Relaxed structures from a DFT study of these cases:
- an O vacancy with added N near the interface of amorphous SiO2 on amorphous InGaZnO4 (model 2)
- an O vacancy near the interface of amorphous SiO2 on amorphous InGaZnO4 (model 2)

They can include metastable forms and reference structures, such as a clean host or a free molecule. Learned potentials proposed many of the starting structures, and made any amorphous part.

A periodic cell (Ga20In20NO149Si35Zn20, charge +1), relaxed in HSE06:
245
Lattice="11 0 0 0 11 0 0 0 26.7144" pbc="T T T"
O 6.915 1.459 0.127
O 3.446 9.02 0.081
In 10.97 9.029 0.093
Zn 8.993 1.124 0.228
In 8.482 5.745 0.268
O 7.222 3.969 0.562
O 6.92 9.474 0.551
Zn 10.75 3.417 0.686
Zn 5.849 0.069 0.813
O 6.72 6.915 0.78
O 9.718 10.504 1.005
Ga 2.517 10.499 1.09
Zn 2.631 7.531 1.219
O 9.621 7.743 1.19
O 3.948 6.245 1.71
O 4.242 10.947 1.736
O 9.468 2.347 1.771
Zn 2.373 2.528 1.783
O 1.41 9.155 1.803
O 1.643 0.823 2.148
O 1.009 4.01 2.077
O 9.106 5.286 2.19
In 8.414 9.216 2.229
Zn 10.658 6.621 2.411
Zn 10.54 0.706 2.467
In 7.901 3.4 2.646
In 5.704 6.617 2.626
O 1.47 6.832 2.927
O 3.571 3.351 2.962
In 2.827 5.243 3.206
O 6.608 1.998 3.413
O 7.458 7.624 3.432
Ga 4.565 10.252 3.448
O 8.925 10.759 3.535
O 6.758 5.056 3.669
Ga 1.647 8.579 3.65
O 3.537 8.745 3.698
O 6.377 10.161 3.67
In 0.084 3.602 3.882
Ga 8.477 5.956 3.904
Zn 4.815 2.393 4.052
O 0.148 1.614 4.215
Zn 1.91 0.809 4.304
Ga 7.362 0.633 4.431
O 9.153 4.04 4.432
O 4.434 6.244 4.425
O 10.049 6.74 4.445
O 3.872 0.603 4.49
O 0.927 9.997 4.622
O 1.554 4.652 5.081
Zn 6.898 8.668 5.108
Zn 10.076 0.066 5.161
Ga 5.724 5.132 5.361
Ga 3.724 7.709 5.465
O 1.798 7.771 5.537
O 8.629 1.321 5.647
O 4.561 3.648 5.611
O 5.048 9.003 5.938
In 0.237 6.369 6.148
O 6.656 6.707 6.121
O 8.314 9.552 6.101
O 6.179 0.935 6.231
O 2.332 1.82 6.249
Ga 2.767 3.628 6.152
In 9.012 3.218 6.429
O 7.041 4.208 6.424
In 4.324 0.048 6.522
Ga 1.105 9.488 6.476
O 0.013 10.979 6.922
O 3.977 6.687 7.043
O 9.551 5.303 7.092
Zn 7.863 0.372 7.3
Zn 6.155 2.669 7.292
Ga 7.738 5.778 7.334
O 2.717 9.869 7.262
Ga 0.888 1.502 7.419
O 10.875 3.026 7.387
O 10.876 8.331 7.442
Zn 5.575 7.749 7.495
Ga 9.047 8.827 7.588
O 2.808 4.135 7.9
O 8.043 2.259 8.146
O 1.057 6.106 8.18
O 8.211 7.38 8.335
Ga 2.962 5.973 8.378
O 4.414 0.627 8.586
Zn 10.946 4.529 8.631
O 8.377 10.108 8.789
Zn 3.327 2.538 8.9
O 5.399 3.076 9.017
O 5.434 8.769 9.043
O 1.651 1.482 9.092
O 7.176 5.258 9.076
Ga 0.652 7.831 9.249
In 3.551 9.715 9.186
O 2.561 7.755 9.553
Ga 8.6 2.701 9.828
O 4.154 5.772 9.825
Ga 8.689 6.194 9.831
Ga 5.64 4.663 9.932
Zn 9.816 10.579 10.044
O 9.487 4.396 10.133
O 0.489 9.582 10.059
O 9.963 1.516 10.179
O 10.3 7.094 10.234
In 7.01 8.977 10.329
In 5.275 1.361 10.419
Ga 0.688 2.003 10.546
O 3.706 2.661 10.871
O 1.048 3.804 10.9
O 7.351 2.167 11.111
O 3.473 10.577 11.062
Ga 3.679 7.086 11.158
O 7.858 7.151 11.187
O 6.084 10.659 11.309
O 8.701 9.755 11.54
Ga 2.744 3.914 11.707
O 5.923 4.772 11.755
In 1.557 10.123 11.758
Zn 10.584 4.688 11.929
O 5.282 7.889 11.877
O 0.918 1.113 12.124
O 2.991 5.688 12.267
In 9.637 7.967 12.257
O 2.692 8.274 12.293
In 7.611 0.419 12.458
Zn 6.914 3.409 12.683
O 10.765 6.334 12.835
In 6.672 6.441 12.786
In 4.375 9.66 12.766
Zn 1.442 7.08 13.213
O 0.293 9.075 13.316
O 6.194 1.85 13.505
O 2.613 3.44 13.48
O 10.335 3.465 13.625
O 8.074 4.74 13.562
O 8.147 7.606 13.842
O 2.424 10.499 13.806
O 8.941 0.712 13.891
In 0.961 2.129 13.908
O 5.585 10.498 14.186
In 3.457 5.117 14.297
O 5.271 6.252 14.43
Si 1.12 9.877 14.496
Si 9.171 4.098 14.593
Si 5.617 1.005 14.769
O 0.148 0.088 15.01
O 2.173 6.54 15.116
O 4.168 1.562 15.245
Si 9.509 10.992 15.18
Si 8.162 8.118 15.376
O 8.978 9.495 15.38
O 8.31 3.042 15.476
O 4.028 8.269 15.639
Si 5.296 7.266 15.728
O 1.654 2.475 15.753
O 9.869 5.021 15.751
O 6.601 8.169 15.825
O 1.432 8.946 15.771
O 6.595 1.163 16.067
Si 3.181 2.439 16.146
Si 2.524 7.811 16.08
O 3.892 4.012 16.18
O 9.175 0.795 16.535
Si 7.975 1.871 16.529
O 8.852 7.224 16.511
O 5.083 6.253 16.973
Si 9.419 5.838 17.073
Si 4.655 4.777 17.451
O 3.197 1.988 17.686
O 2.557 7.586 17.666
O 5.931 3.952 17.908
O 8.287 5.068 17.935
O 7.943 2.439 18.045
O 10.599 6.182 18.128
O 0.78 0.807 18.39
Si 7.413 3.87 18.551
O 3.642 4.864 18.679
Si 2.037 1.806 18.78
Si 2.571 7.956 19.236
O 9.895 9.805 19.206
O 1.393 3.21 19.256
Si 10.869 0.085 19.525
O 2.99 9.482 19.546
Si 10.855 6.567 19.682
O 1.118 7.557 19.797
O 2.892 1.119 19.975
O 3.632 7.067 20.05
O 7.384 3.968 20.169
Si 3.778 5.478 20.175
O 9.909 1.155 20.295
O 9.652 7.449 20.346
O 0.105 5.174 20.498
Si 9.27 9.012 20.512
Si 1.24 4.014 20.65
O 0.94 10.569 20.64
Si 2.541 10.663 20.562
O 5.226 5.27 20.793
O 7.665 9.103 20.828
O 2.627 4.76 21.042
Si 6.481 4.5 21.403
Si 9.373 0.608 21.723
O 7.751 0.581 21.807
O 0.955 2.887 21.776
O 9.765 9.983 21.785
O 3.139 10.614 22.04
Si 7.183 10.068 22.064
O 5.595 9.97 22.166
O 5.903 3.269 22.271
O 7.264 5.55 22.352
O 10.017 1.496 22.897
Si 4.409 10.673 23.005
O 8.998 7.506 23.084
Si 0.431 2.251 23.153
Si 8.328 6.066 23.432
O 4.953 1.124 23.462
O 9.448 4.923 23.534
Si 5.327 2.679 23.639
O 7.737 9.715 23.574
O 1.35 1.217 24.012
Si 8.864 8.724 24.143
O 3.946 3.383 24.17
O 0.388 3.455 24.208
O 0.771 5.992 24.308
O 3.978 9.903 24.347
Si 10.677 4.827 24.57
O 3.016 7.401 24.682
O 6.463 2.971 24.78
O 10.104 9.248 24.932
N 7.811 6.369 25.065
O 7.909 7.841 25.346
Si 3.888 8.621 25.307
Si 1.943 6.382 25.352
O 5.409 8.079 25.431
Si 1.19 1.269 25.641
Si 3.426 3.55 25.692
O 2.707 4.994 25.846
O 10.201 4.787 26.123
O 10.77 1.796 26.198
O 2.353 2.384 26.217
O 1.521 10.805 26.238
Si 6.33 2.941 26.405
Si 6.621 8.116 26.441
O 1.237 7.157 26.581
O 4.72 3.225 26.659

A periodic cell (Ga20In20NO149Si35Zn20, net moment 1 μB), relaxed in HSE06:
245
Lattice="11 0 0 0 11 0 0 0 26.7144" pbc="T T T"
O 6.94 1.403 0.128
In 8.334 5.681 0.061
In 10.995 9.046 0.085
O 3.517 9.075 0.125
Zn 9.003 1.144 0.212
Zn 10.711 3.497 0.633
O 7.201 3.89 0.57
O 6.724 6.904 0.774
Zn 5.867 0.105 0.946
O 6.839 9.467 0.891
O 9.748 10.557 0.992
Ga 2.538 10.539 1.108
Zn 2.677 7.58 1.23
O 9.772 7.863 1.345
Zn 2.34 2.581 1.737
O 3.972 6.271 1.718
O 4.225 0.026 1.807
O 9.491 2.39 1.754
O 1.461 9.185 1.814
O 0.982 4.075 2.042
O 9.048 5.334 2.062
O 1.632 0.869 2.157
Zn 10.716 6.542 2.332
In 8.507 9.238 2.275
Zn 10.553 0.754 2.435
In 7.899 3.428 2.609
In 5.735 6.662 2.607
O 1.496 6.842 2.941
O 3.514 3.358 2.982
In 2.856 5.277 3.205
O 6.599 2.026 3.401
O 7.471 7.651 3.465
Ga 4.551 10.276 3.487
O 8.922 10.82 3.543
Ga 1.631 8.596 3.639
O 6.76 5.081 3.654
O 3.527 8.771 3.734
In 0.088 3.632 3.848
Ga 8.494 5.994 3.806
O 6.348 10.201 3.775
Zn 4.801 2.414 4.031
O 0.151 1.652 4.229
Zn 1.906 0.832 4.269
Ga 7.354 0.67 4.43
O 9.152 4.058 4.382
O 4.443 6.275 4.428
O 10.077 6.701 4.41
O 3.852 0.636 4.516
O 0.916 10.017 4.618
Zn 10.082 0.113 5.146
O 1.546 4.666 5.092
Zn 6.878 8.691 5.123
Ga 5.736 5.155 5.335
Ga 3.71 7.729 5.465
O 1.781 7.793 5.547
O 4.563 3.675 5.599
O 8.615 1.346 5.651
O 5.024 9.021 5.979
Ga 2.769 3.644 6.146
In 0.244 6.362 6.113
O 6.631 6.727 6.146
O 8.301 9.573 6.114
O 6.162 0.969 6.26
O 2.341 1.839 6.277
In 9.008 3.247 6.393
O 7.045 4.227 6.41
In 4.307 0.072 6.528
Ga 1.091 9.499 6.465
O 10.995 10.992 6.919
O 3.944 6.7 7.043
O 9.544 5.317 7.091
Zn 7.853 0.388 7.291
Zn 6.154 2.696 7.279
Ga 7.733 5.796 7.325
O 2.691 9.896 7.273
Ga 0.878 1.512 7.408
O 10.855 3.029 7.384
O 10.866 8.342 7.445
Zn 5.547 7.747 7.501
Ga 9.044 8.841 7.584
O 2.805 4.136 7.903
O 8.044 2.279 8.136
O 1.043 6.109 8.17
O 8.211 7.396 8.347
Ga 2.946 5.971 8.373
O 4.402 0.624 8.599
Zn 10.921 4.541 8.603
O 8.365 10.119 8.792
Zn 3.317 2.525 8.883
O 5.397 3.078 9.011
O 1.635 1.478 9.086
O 7.171 5.266 9.068
O 5.414 8.746 9.065
Ga 0.639 7.826 9.229
In 3.54 9.709 9.176
O 2.548 7.747 9.551
Ga 8.596 2.703 9.814
O 4.149 5.767 9.818
Ga 8.687 6.194 9.823
Ga 5.637 4.664 9.92
O 0.479 9.576 10.049
Zn 9.815 10.58 10.034
O 9.48 4.396 10.132
O 9.948 1.514 10.191
O 10.301 7.085 10.237
In 7.025 8.977 10.296
In 5.281 1.361 10.405
Ga 0.678 1.994 10.539
O 3.7 2.643 10.859
O 1.039 3.789 10.906
O 7.349 2.163 11.102
Ga 3.671 7.075 11.145
O 3.463 10.558 11.059
O 7.851 7.148 11.179
O 6.085 10.649 11.289
O 8.704 9.743 11.53
Ga 2.74 3.894 11.693
O 5.92 4.758 11.746
In 1.549 10.103 11.743
Zn 10.572 4.678 11.917
O 5.266 7.865 11.885
O 0.912 1.093 12.113
In 9.633 7.954 12.247
O 2.982 5.669 12.253
O 2.676 8.253 12.28
In 7.612 0.408 12.433
Zn 6.912 3.397 12.677
In 4.366 9.638 12.749
O 10.749 6.315 12.838
In 6.664 6.43 12.769
Zn 1.435 7.047 13.188
O 0.288 9.057 13.301
O 6.188 1.829 13.486
O 2.615 3.413 13.465
O 10.336 3.45 13.615
O 8.072 4.721 13.562
O 8.142 7.576 13.832
O 2.429 10.474 13.794
O 8.944 0.662 13.871
In 0.956 2.11 13.889
O 5.572 10.472 14.166
In 3.46 5.092 14.275
O 5.274 6.219 14.419
Si 1.125 9.849 14.48
Si 9.172 4.074 14.586
Si 5.608 0.979 14.745
O 0.155 0.058 14.995
O 2.166 6.508 15.083
O 4.165 1.542 15.229
Si 9.519 10.942 15.156
O 8.316 2.991 15.44
Si 8.159 8.08 15.366
O 9 9.442 15.366
O 4.024 8.234 15.618
O 1.641 2.442 15.735
Si 5.295 7.236 15.713
O 9.862 4.983 15.762
O 6.595 8.149 15.808
O 1.432 8.913 15.753
O 6.597 1.114 16.033
Si 3.167 2.411 16.13
Si 2.519 7.771 16.052
O 3.862 3.991 16.155
O 9.178 0.741 16.507
Si 7.981 1.816 16.486
O 8.824 7.176 16.506
O 5.085 6.221 16.957
Si 9.401 5.799 17.086
Si 4.658 4.738 17.417
O 2.55 7.517 17.63
O 3.188 1.955 17.665
O 5.937 3.881 17.795
O 8.272 5.012 17.93
O 7.955 2.372 17.998
O 10.56 6.169 18.152
O 0.777 0.783 18.407
Si 7.395 3.789 18.495
O 3.676 4.814 18.666
Si 2.046 1.77 18.783
Si 2.586 7.915 19.195
O 9.899 9.778 19.246
O 1.425 3.181 19.261
O 3.005 9.447 19.459
Si 10.884 0.054 19.558
Si 10.866 6.544 19.705
O 1.142 7.522 19.773
O 2.922 1.074 19.956
O 3.659 7.039 20.002
O 7.314 3.804 20.097
Si 3.813 5.452 20.155
O 9.949 1.136 20.339
O 9.706 7.432 20.424
O 0.138 5.143 20.492
Si 2.584 10.604 20.521
Si 9.314 8.996 20.586
O 0.987 10.516 20.627
Si 1.274 3.991 20.654
O 5.264 5.255 20.757
O 7.724 9.061 20.943
O 2.663 4.745 21.028
Si 6.508 4.441 21.346
Si 9.418 0.594 21.778
O 1.003 2.871 21.783
O 9.842 9.984 21.818
O 7.8 0.543 21.884
O 3.226 10.489 21.968
O 7.449 5.465 22.127
Si 7.272 10.018 22.204
O 5.901 3.276 22.276
O 5.682 9.892 22.294
O 10.056 1.524 22.926
Si 4.436 10.619 23.005
Si 0.476 2.27 23.177
O 8.84 7.409 23.339
O 4.904 1.115 23.372
O 9.617 4.961 23.424
Si 8.286 5.889 23.438
Si 5.319 2.645 23.621
O 7.864 9.724 23.692
O 1.385 1.221 24.027
O 3.955 3.361 24.177
O 0.488 3.486 24.22
O 0.927 6.013 24.293
Si 8.876 8.656 24.38
O 3.936 9.917 24.358
Si 10.782 4.887 24.52
O 6.46 2.834 24.769
O 3.205 7.372 24.787
N 7.409 5.666 24.885
O 10.298 9.159 24.867
Si 2.057 6.393 25.387
Si 4.004 8.667 25.365
O 5.576 8.307 25.482
Si 1.199 1.284 25.653
Si 3.453 3.534 25.701
O 8.14 8.128 25.753
O 2.773 4.982 25.893
O 10.237 4.885 26.058
O 10.776 1.835 26.179
O 2.358 2.394 26.243
O 1.538 10.834 26.267
Si 6.334 2.868 26.389
O 1.315 7.16 26.595
Si 6.747 8.225 26.557
O 4.733 3.158 26.663

A periodic cell (Ga20In20NO149Si35Zn20, charge -1), relaxed in HSE06:
245
Lattice="11 0 0 0 11 0 0 0 26.7144" pbc="T T T"
O 6.737 1.168 0.085
In 8.322 5.354 0.147
In 10.883 9.036 0.067
Zn 8.839 1.091 0.216
O 7.132 3.651 0.587
Zn 10.687 3.348 0.662
O 6.813 6.73 0.653
Zn 5.755 10.651 0.71
O 9.625 10.521 0.979
Ga 2.487 10.551 1.04
Zn 2.659 7.6 1.13
O 9.747 7.843 1.355
O 6.381 9.165 1.622
O 4.153 0.047 1.717
O 9.368 2.315 1.728
O 4.053 6.441 1.691
Zn 2.306 2.595 1.779
O 1.471 9.166 1.755
O 0.918 4.024 2.008
O 1.544 0.879 2.07
O 9.089 5.245 2.098
In 8.391 9.21 2.228
Zn 10.741 6.529 2.315
Zn 10.442 0.746 2.447
In 5.793 7.206 2.41
In 7.869 3.41 2.71
O 3.512 3.43 2.944
O 1.545 6.827 2.924
In 3.048 5.392 3.198
Ga 4.584 10.343 3.394
O 6.563 2.035 3.478
O 8.893 10.808 3.543
O 6.798 5.111 3.642
O 7.55 7.659 3.569
Ga 1.671 8.591 3.603
Ga 8.49 5.993 3.801
O 3.544 8.848 3.755
In 0.141 3.671 3.886
Zn 4.763 2.457 4.038
O 6.262 10.257 4.08
Zn 1.876 0.772 4.152
O 0.171 1.664 4.231
O 9.188 3.998 4.417
O 4.507 6.399 4.419
O 10.13 6.607 4.387
O 3.801 0.68 4.452
Ga 7.359 0.682 4.451
O 0.901 9.997 4.575
Zn 10.066 0.116 5.145
O 1.566 4.686 5.146
Zn 6.87 8.703 5.213
Ga 5.789 5.227 5.261
O 1.793 7.813 5.548
Ga 3.729 7.778 5.491
O 4.566 3.77 5.557
O 8.6 1.337 5.685
In 0.284 6.35 6.107
O 4.991 9.041 6.112
Ga 2.809 3.683 6.181
O 6.641 6.769 6.197
O 8.316 9.599 6.17
O 6.118 1.044 6.365
O 2.442 1.865 6.381
In 9.015 3.246 6.409
O 7.058 4.265 6.42
Ga 1.098 9.506 6.441
In 4.271 0.127 6.496
O 0.021 0.01 6.891
O 9.562 5.333 7.12
O 3.923 6.704 7.062
Zn 7.806 0.397 7.313
Zn 6.158 2.762 7.306
Ga 7.744 5.812 7.346
O 2.665 9.949 7.287
Ga 0.916 1.514 7.412
O 10.873 3.023 7.395
O 10.886 8.364 7.471
Zn 5.52 7.734 7.559
Ga 9.068 8.86 7.621
O 2.829 4.146 7.952
O 8.064 2.302 8.163
O 1.052 6.122 8.194
Ga 2.954 5.977 8.402
O 8.24 7.413 8.388
O 4.397 0.632 8.635
Zn 10.922 4.552 8.585
O 8.371 10.138 8.834
Zn 3.318 2.498 8.888
O 1.62 1.471 9.12
O 5.414 3.099 9.051
O 7.188 5.284 9.101
O 5.408 8.711 9.146
Ga 0.654 7.84 9.24
In 3.554 9.726 9.17
O 2.558 7.768 9.579
Ga 8.614 2.724 9.833
O 4.165 5.788 9.849
Ga 8.712 6.209 9.844
Ga 5.652 4.684 9.947
O 0.485 9.585 10.085
Zn 9.835 10.598 10.055
O 9.504 4.412 10.156
O 9.947 1.528 10.262
O 10.329 7.095 10.273
In 7.056 8.994 10.309
In 5.296 1.366 10.413
Ga 0.687 2.001 10.575
O 3.704 2.633 10.882
O 1.057 3.788 10.96
O 7.365 2.182 11.124
O 3.485 10.55 11.081
Ga 3.689 7.098 11.163
O 7.876 7.161 11.209
O 6.113 10.664 11.319
O 8.732 9.755 11.562
Ga 2.765 3.898 11.713
O 5.924 4.773 11.782
In 1.574 10.107 11.766
Zn 10.591 4.692 11.932
O 5.28 7.866 11.939
O 0.934 1.095 12.149
O 2.999 5.678 12.275
In 9.661 7.964 12.265
O 2.692 8.26 12.315
In 7.663 0.433 12.433
Zn 6.924 3.405 12.69
In 6.688 6.446 12.791
In 4.402 9.654 12.761
O 10.765 6.317 12.877
Zn 1.459 7.041 13.202
O 0.303 9.068 13.332
O 6.24 1.828 13.517
O 2.656 3.419 13.494
O 10.358 3.439 13.644
O 8.094 4.72 13.578
O 2.447 10.482 13.829
O 8.957 0.671 13.914
In 0.998 2.119 13.918
O 8.166 7.591 13.863
O 5.605 10.465 14.2
In 3.502 5.103 14.284
O 5.309 6.227 14.455
Si 1.143 9.853 14.508
Si 9.191 4.071 14.601
Si 5.653 0.973 14.765
O 0.175 0.06 15.038
O 2.199 6.501 15.111
O 4.201 1.535 15.222
Si 9.538 10.957 15.197
Si 8.18 8.094 15.396
O 9.013 9.46 15.42
O 8.329 3.012 15.483
Si 5.322 7.244 15.747
O 4.047 8.236 15.66
O 1.696 2.448 15.767
O 9.887 4.989 15.765
O 6.618 8.16 15.847
O 1.453 8.908 15.777
O 6.619 1.125 16.073
Si 3.229 2.411 16.137
Si 2.54 7.767 16.078
O 3.946 3.98 16.157
O 9.202 0.767 16.547
Si 7.998 1.837 16.53
O 8.846 7.18 16.529
O 5.121 6.225 16.991
Si 9.434 5.801 17.087
Si 4.686 4.742 17.441
O 3.284 1.94 17.671
O 2.564 7.508 17.657
O 5.957 3.923 17.914
O 7.96 2.396 18.044
O 8.319 5.021 17.959
O 10.625 6.161 18.121
O 0.895 0.697 18.311
Si 7.437 3.821 18.566
O 3.626 4.811 18.629
Si 2.115 1.716 18.753
O 9.973 9.711 19.102
O 1.443 3.111 19.215
Si 2.615 7.874 19.227
Si 10.942 10.994 19.43
O 3.046 9.399 19.506
Si 10.89 6.502 19.686
O 1.177 7.46 19.813
O 2.959 1.025 19.957
O 3.689 6.989 20.025
O 10 1.117 20.135
Si 3.787 5.393 20.138
O 7.413 3.876 20.176
O 0.116 5.075 20.444
O 9.715 7.4 20.364
Si 9.319 8.97 20.439
Si 2.585 10.566 20.538
Si 1.256 3.923 20.603
O 0.988 10.48 20.565
O 5.228 5.118 20.712
O 7.713 9.051 20.706
O 2.626 4.696 21
Si 6.492 4.425 21.398
O 7.758 0.58 21.499
Si 9.376 0.602 21.546
O 9.797 9.998 21.645
O 0.987 2.793 21.716
O 5.633 9.969 21.942
Si 7.229 10.077 21.902
O 3.138 10.448 22.027
O 5.928 3.208 22.287
O 7.226 5.543 22.265
O 9.946 1.508 22.74
Si 4.479 10.554 22.903
Si 0.365 2.209 23.079
O 4.888 1.047 23.337
O 8.65 7.533 23.32
O 7.793 9.906 23.411
O 9.399 5.021 23.48
Si 8.12 6.013 23.534
Si 5.291 2.576 23.612
O 1.238 1.167 23.962
O 3.914 3.304 24.118
O 0.289 3.439 24.086
O 4.26 9.712 24.241
O 0.729 5.951 24.286
Si 8.612 8.828 24.324
Si 10.608 4.815 24.498
O 2.817 7.471 24.591
O 6.39 2.74 24.795
O 10.031 9.23 24.911
N 7.392 5.918 25.034
Si 3.914 8.489 25.23
Si 1.887 6.367 25.325
O 5.196 7.54 25.359
Si 1.085 1.25 25.594
Si 3.364 3.505 25.629
O 7.587 8.575 25.581
O 2.727 4.991 25.766
Si 6.686 7.236 25.824
O 10.656 1.763 26.131
O 2.224 2.401 26.126
O 10.158 4.716 26.055
O 1.47 10.802 26.198
Si 6.2 2.678 26.414
O 4.611 3.094 26.625
O 1.22 7.098 26.599
O 3.533 9.077 26.677

A periodic cell (Ga20In20NO149Si35Zn20, charge -1), relaxed in HSE06:
245
Lattice="11 0 0 0 11 0 0 0 26.7144" pbc="T T T"
In 10.994 9.086 0.036
Zn 9.139 1.262 0.146
O 7.179 1.702 0.067
In 8.417 5.586 0.13
Si 6.675 8.348 0.06
O 3.467 9.13 0.109
Zn 10.888 3.605 0.684
O 6.866 6.883 0.751
Zn 6.093 0.411 0.975
O 6.931 3.994 0.971
O 9.823 10.637 0.951
Ga 2.623 10.638 1.09
Zn 2.655 7.661 1.21
O 6.639 9.508 1.21
O 9.781 7.894 1.28
O 3.816 6.215 1.595
O 4.355 0.126 1.736
O 9.629 2.471 1.723
In 5.542 5.301 1.726
Zn 2.582 2.709 1.765
O 1.46 9.34 1.791
O 1.778 1.025 2.135
O 1.158 4.131 2.144
O 9.211 5.289 2.051
Zn 10.76 6.62 2.293
In 8.552 9.261 2.309
Zn 10.663 0.845 2.385
In 7.962 3.266 2.658
O 3.989 3.642 2.685
O 1.527 7.003 2.891
O 6.61 1.865 3.329
In 2.81 5.373 3.257
Ga 4.633 10.307 3.404
O 8.982 10.903 3.516
O 6.726 5.109 3.562
Ga 1.66 8.741 3.6
Ga 8.506 5.979 3.707
O 7.998 7.742 3.687
O 3.519 8.883 3.745
In 0.021 3.843 3.88
O 6.376 10.151 3.898
Zn 4.855 2.43 3.979
O 0.214 1.806 4.191
Zn 1.943 0.92 4.252
O 10.322 6.168 4.33
O 3.892 0.694 4.446
O 9.02 3.932 4.375
Ga 7.392 0.603 4.464
O 4.277 6.246 4.516
O 0.93 10.129 4.61
Zn 10.159 0.291 5.095
O 1.649 4.666 5.09
Zn 6.916 8.607 5.098
Ga 5.717 5.241 5.209
Ga 3.696 7.77 5.447
O 4.606 3.654 5.548
O 1.739 7.879 5.541
O 8.604 1.349 5.681
O 4.983 9.058 6.015
Ga 2.84 3.661 6.15
In 0.302 6.387 6.138
O 6.577 6.775 6.141
O 8.21 9.63 6.193
O 6.132 1.023 6.295
O 2.385 1.855 6.306
In 8.956 3.269 6.407
O 7.01 4.293 6.384
In 4.292 0.094 6.489
Ga 1.077 9.556 6.457
O 10.987 0.051 6.908
O 9.512 5.361 7.101
O 3.87 6.832 7.112
Zn 6.092 2.77 7.231
Zn 7.802 0.404 7.302
Ga 7.685 5.837 7.309
O 2.652 9.978 7.299
Ga 0.886 1.559 7.405
O 10.842 3.067 7.361
Zn 5.512 7.819 7.504
O 10.848 8.386 7.461
Ga 9.021 8.886 7.605
O 2.853 4.164 7.904
O 8.018 2.314 8.15
O 1.027 6.123 8.189
Ga 2.937 5.995 8.396
O 8.185 7.431 8.355
O 4.394 0.642 8.617
Zn 10.847 4.58 8.573
Zn 3.317 2.535 8.89
O 8.35 10.149 8.85
O 5.397 3.108 9.013
O 1.613 1.532 9.1
O 7.146 5.304 9.073
O 5.392 8.749 9.124
Ga 0.619 7.863 9.241
In 3.528 9.733 9.175
O 2.514 7.778 9.601
Ga 8.578 2.729 9.82
Ga 8.659 6.23 9.819
Ga 5.62 4.692 9.926
O 4.119 5.782 9.859
O 9.46 4.425 10.145
O 0.454 9.604 10.082
Zn 9.804 10.616 10.067
O 9.93 1.549 10.232
O 10.278 7.115 10.245
In 7.029 9.017 10.303
In 5.296 1.38 10.388
Ga 0.667 2.017 10.566
O 3.709 2.659 10.874
O 1.033 3.798 10.968
O 7.338 2.177 11.121
O 3.446 10.559 11.08
Ga 3.65 7.101 11.173
O 7.836 7.176 11.198
O 6.073 10.674 11.333
O 8.697 9.771 11.575
Ga 2.745 3.904 11.711
O 5.914 4.779 11.759
In 1.539 10.107 11.772
Zn 10.547 4.686 11.929
O 5.242 7.873 11.945
O 0.903 1.102 12.137
O 2.975 5.677 12.289
In 9.622 7.972 12.259
O 2.659 8.268 12.327
In 7.616 0.433 12.464
Zn 6.894 3.41 12.683
O 10.726 6.324 12.85
In 6.652 6.451 12.786
In 4.371 9.672 12.764
Zn 1.429 7.021 13.181
O 0.26 9.077 13.326
O 6.214 1.847 13.542
O 2.642 3.4 13.487
O 10.332 3.439 13.65
O 8.065 4.712 13.583
O 2.402 10.495 13.838
O 8.928 0.683 13.929
In 0.974 2.113 13.915
O 8.132 7.586 13.864
O 5.565 10.491 14.215
In 3.476 5.072 14.299
O 5.282 6.195 14.467
Si 1.101 9.848 14.511
Si 9.162 4.067 14.609
Si 5.621 0.997 14.793
O 0.136 0.047 15.061
O 2.148 6.474 15.065
Si 9.498 10.961 15.214
O 4.174 1.565 15.257
Si 8.143 8.09 15.397
O 8.955 9.467 15.42
O 8.312 3.016 15.511
O 4.003 8.197 15.664
O 1.654 2.45 15.77
O 9.855 4.999 15.764
Si 5.287 7.217 15.757
O 6.579 8.142 15.846
O 1.418 8.882 15.765
Si 2.489 7.722 16.047
O 6.589 1.146 16.103
Si 3.177 2.407 16.179
O 3.867 3.988 16.231
O 8.825 7.19 16.534
O 9.164 0.764 16.57
Si 7.973 1.849 16.566
O 5.097 6.214 17.013
Si 9.402 5.803 17.09
Si 4.667 4.736 17.487
O 2.485 7.374 17.609
O 3.214 1.896 17.699
O 5.949 3.894 17.89
O 8.279 5.037 17.963
O 7.959 2.411 18.086
O 10.592 6.13 18.131
O 0.772 0.812 18.453
Si 7.41 3.838 18.589
Si 2.091 1.726 18.838
O 3.708 4.805 18.753
Si 2.544 7.848 19.149
O 9.97 9.728 19.156
O 1.527 3.167 19.289
O 2.887 9.413 19.28
Si 10.872 0.036 19.563
Si 10.858 6.475 19.694
O 1.134 7.447 19.799
O 2.952 0.972 19.996
O 3.661 7.062 19.994
O 7.346 3.962 20.197
Si 3.816 5.481 20.228
O 9.866 1.024 20.385
O 9.673 7.363 20.369
O 0.114 5.072 20.476
Si 9.331 8.944 20.462
Si 2.56 10.477 20.469
O 0.971 10.504 20.636
Si 1.295 3.972 20.67
O 7.723 9.087 20.685
O 5.249 5.315 20.891
O 2.638 4.79 21.079
Si 6.424 4.388 21.473
O 1.004 2.814 21.749
O 9.878 9.825 21.751
Si 9.466 0.429 21.858
O 3.212 10.046 21.851
O 5.773 3.086 22.136
Si 7.305 9.766 22.124
O 7.876 0.31 22.156
O 5.718 9.786 22.261
O 7.185 5.247 22.6
O 4.509 1.033 22.938
Si 4.386 10.447 22.872
O 10.165 1.377 22.957
Si 0.526 2.25 23.177
O 7.926 8.915 23.331
Si 5.096 2.431 23.447
O 9.561 4.945 23.476
O 1.501 1.283 24.037
O 3.841 3.342 23.993
Si 8.042 5.243 23.976
O 0.506 3.525 24.143
O 0.896 6.084 24.192
O 4.058 9.902 24.34
Si 10.807 4.922 24.495
O 8.289 6.746 24.649
Si 8.702 8.347 24.622
O 6.116 2.264 24.656
O 3.172 7.456 24.716
O 10.229 8.722 24.838
N 7.541 4.355 25.302
Si 2.014 6.479 25.3
Si 4.008 8.681 25.387
Si 3.521 3.665 25.544
Si 1.355 1.392 25.666
O 2.732 5.055 25.725
O 5.515 8.191 25.67
O 7.951 8.884 25.947
Si 6.551 3.154 26.05
O 10.378 4.958 26.07
O 10.947 1.969 26.195
O 2.554 2.472 26.227
O 1.621 10.921 26.247
O 4.912 3.636 26.389
O 1.311 7.231 26.538
